Relaxed surfaces of Zr4N5 (I4/m)

Miller indices refer to the conventional cell with roughly a = 7.2 Å, c = 4.5 Å. A slab's termination, or an adsorbate's site, needn't be the most stable one. Unless it was free, the lattice is the bulk crystal's, which may come from another functional.

A (310) slab (20 N and 16 Zr atoms), relaxed in RPBE:
36
Lattice="4.4966 0 0 2.2483 11.5588 0 0 0 22.2334" pbc="T T F"
N 4.497 0.046 7.414
Zr 4.497 6.795 7.614
N 2.248 7.193 7.628
N 2.248 2.152 7.716
Zr 4.497 2.408 7.657
N 4.497 9.341 7.718
Zr 2.248 0.015 7.841
N 4.497 4.676 7.761
Zr 2.248 9.311 7.834
N 4.497 2.463 9.726
N 4.497 6.943 9.697
Zr 4.497 4.685 9.807
Zr 2.248 2.348 9.894
N 2.248 0.01 9.971
N 2.248 9.148 9.959
Zr 4.497 9.279 10.031
Zr 2.248 6.867 10.059
N 2.248 4.636 10.159
N 2.248 2.3 12.074
Zr 2.248 0.069 12.174
Zr 2.248 9.215 12.202
Zr 2.248 4.588 12.339
N 2.248 6.926 12.262
N 4.497 9.346 12.275
Zr 4.497 2.251 12.426
N 4.497 4.472 12.508
N 2.248 11.551 12.537
Zr 2.248 6.92 14.393
Zr 4.497 9.183 14.4
N 4.497 2.259 14.472
N 2.248 4.783 14.517
N 2.248 9.153 14.515
Zr 4.497 0.141 14.619
Zr 4.497 4.527 14.576
N 4.497 11.301 14.605
N 4.497 6.889 14.819

A (310) slab with H added as an adsorbate (1 H, 40 N and 32 Zr atoms), relaxed in RPBE with the first 36 atoms held:
73
Lattice="8.9933 0 0 2.2483 11.5588 0 0 0 22.2334" pbc="T T F"
N 4.497 0.046 6.164
N 8.993 0.046 6.164
Zr 4.497 2.408 6.407
Zr 8.993 2.408 6.407
Zr 4.497 6.795 6.364
Zr 8.993 6.795 6.364
N 2.248 7.193 6.378
N 6.745 7.193 6.378
N 2.248 2.152 6.466
N 6.745 2.152 6.466
N 4.497 4.676 6.511
N 8.993 4.676 6.511
N 4.497 9.341 6.468
N 8.993 9.341 6.468
Zr 2.248 0.015 6.591
Zr 6.745 0.015 6.591
Zr 2.248 9.311 6.584
Zr 6.745 9.311 6.584
N 4.497 6.943 8.447
N 8.993 6.943 8.447
N 4.497 2.463 8.476
N 8.993 2.463 8.476
Zr 2.248 2.348 8.644
Zr 6.745 2.348 8.644
Zr 4.497 4.685 8.557
Zr 8.993 4.685 8.557
N 2.248 0.01 8.721
N 6.745 0.01 8.721
N 2.248 9.148 8.709
N 6.745 9.148 8.709
Zr 2.248 6.867 8.809
Zr 6.745 6.867 8.809
Zr 4.497 9.279 8.781
Zr 8.993 9.279 8.781
N 2.248 4.636 8.909
N 6.745 4.636 8.909
N 2.223 2.301 10.846
Zr 2.234 0.067 10.913
Zr 6.754 0.06 10.907
N 6.772 2.3 10.859
Zr 2.251 9.2 10.949
Zr 6.738 9.214 10.947
N 2.275 6.915 11.015
N 6.712 6.924 11.01
N 4.496 9.342 11.019
N 8.989 9.318 11.019
Zr 4.492 2.241 11.137
Zr 2.241 4.603 11.089
Zr 6.748 4.586 11.087
Zr 9.001 2.257 11.172
N 4.496 4.45 11.256
N 8.987 4.491 11.254
N 11.234 11.541 11.266
N 6.748 11.55 11.27
Zr 2.324 6.937 13.132
Zr 6.654 6.933 13.123
Zr 8.972 9.146 13.136
N 4.487 2.265 13.212
Zr 4.51 9.219 13.151
Zr 4.497 0.115 13.344
N 9.143 2.253 13.338
Zr 4.489 4.437 13.319
Zr 8.978 4.721 13.33
N 2.258 4.8 13.293
N 6.749 4.798 13.287
N 2.245 9.204 13.289
N 6.747 9.178 13.271
N 9.009 11.302 13.343
Zr 11.196 11.528 13.346
N 4.502 11.328 13.351
H 1.159 2.277 13.578
N 8.998 6.889 13.556
N 4.495 6.953 13.562

A (310) slab with H added as an adsorbate (1 H, 40 N and 32 Zr atoms), relaxed in RPBE with the first 36 atoms held:
73
Lattice="8.9933 0 0 2.2483 11.5588 0 0 0 22.2334" pbc="T T F"
N 4.497 0.046 6.164
N 8.993 0.046 6.164
Zr 4.497 2.408 6.407
Zr 8.993 2.408 6.407
Zr 4.497 6.795 6.364
Zr 8.993 6.795 6.364
N 2.248 7.193 6.378
N 6.745 7.193 6.378
N 2.248 2.152 6.466
N 6.745 2.152 6.466
N 4.497 4.676 6.511
N 8.993 4.676 6.511
N 4.497 9.341 6.468
N 8.993 9.341 6.468
Zr 2.248 0.015 6.591
Zr 6.745 0.015 6.591
Zr 2.248 9.311 6.584
Zr 6.745 9.311 6.584
N 4.497 6.943 8.447
N 8.993 6.943 8.447
N 4.497 2.463 8.476
N 8.993 2.463 8.476
Zr 2.248 2.348 8.644
Zr 6.745 2.348 8.644
Zr 4.497 4.685 8.557
Zr 8.993 4.685 8.557
N 2.248 0.01 8.721
N 6.745 0.01 8.721
N 2.248 9.148 8.709
N 6.745 9.148 8.709
Zr 2.248 6.867 8.809
Zr 6.745 6.867 8.809
Zr 4.497 9.279 8.781
Zr 8.993 9.279 8.781
N 2.248 4.636 8.909
N 6.745 4.636 8.909
N 2.248 2.299 10.832
N 6.744 2.301 10.83
Zr 2.248 0.061 10.881
Zr 6.745 0.067 10.895
N 2.235 6.915 11.038
N 6.758 6.914 11.037
Zr 2.244 9.224 10.958
Zr 6.749 9.223 10.959
N 4.497 9.327 11.032
N 8.993 9.343 11.026
Zr 4.494 2.226 11.118
Zr 8.996 2.224 11.123
Zr 2.242 4.565 11.091
Zr 6.751 4.567 11.092
N 8.993 4.442 11.262
N 4.496 4.452 11.282
N 2.251 11.539 11.269
N 6.742 11.544 11.268
Zr 2.127 6.915 13.128
Zr 6.866 6.915 13.129
Zr 4.496 9.229 13.144
N 4.493 2.262 13.217
N 8.997 2.251 13.216
Zr 8.993 9.241 13.157
Zr 4.498 0.115 13.347
Zr 8.991 0.119 13.35
Zr 4.496 4.361 13.328
Zr 8.994 4.374 13.33
N 2.243 4.781 13.295
N 6.751 4.781 13.294
N 2.245 9.174 13.28
N 6.748 9.177 13.281
N 4.498 11.295 13.395
N 8.992 11.34 13.366
N 8.993 6.954 13.558
N 4.498 6.94 13.841
H 4.498 6.931 14.878
